Relaxed crystal structures

Mn7WO12 (Im-3), relaxed in r2SCAN:
{"group": "Im-3", "cell": {"a": 7.397}, "sites": [["W", "2a", 0, 0, 0], ["Mn", "6b", 0, 0.5, 0.5], ["Mn", "8c", 0.25, 0.25, 0.25], ["O", "24g", 0, 0.1714, 0.3037]]}

MnVO3 (Im-3), relaxed in r2SCAN:
{"group": "Im-3", "cell": {"a": 7.353}, "sites": [["Mn", "2a", 0, 0, 0], ["Mn", "6b", 0, 0.5, 0.5], ["V", "8c", 0.25, 0.25, 0.25], ["O", "24g", 0, 0.1796, 0.3056]]}

MnNbO3 (Im-3), relaxed in r2SCAN:
{"group": "Im-3", "cell": {"a": 7.726}, "sites": [["Mn", "2a", 0, 0, 0], ["Mn", "6b", 0, 0.5, 0.5], ["Nb", "8c", 0.25, 0.25, 0.25], ["O", "24g", 0, 0.1845, 0.2999]]}

Mn7TaO12 (Im-3), relaxed in r2SCAN:
{"group": "Im-3", "cell": {"a": 7.36}, "sites": [["Ta", "2a", 0, 0, 0], ["Mn", "6b", 0, 0.5, 0.5], ["Mn", "8c", 0.25, 0.25, 0.25], ["O", "24g", 0, 0.1744, 0.2798]]}
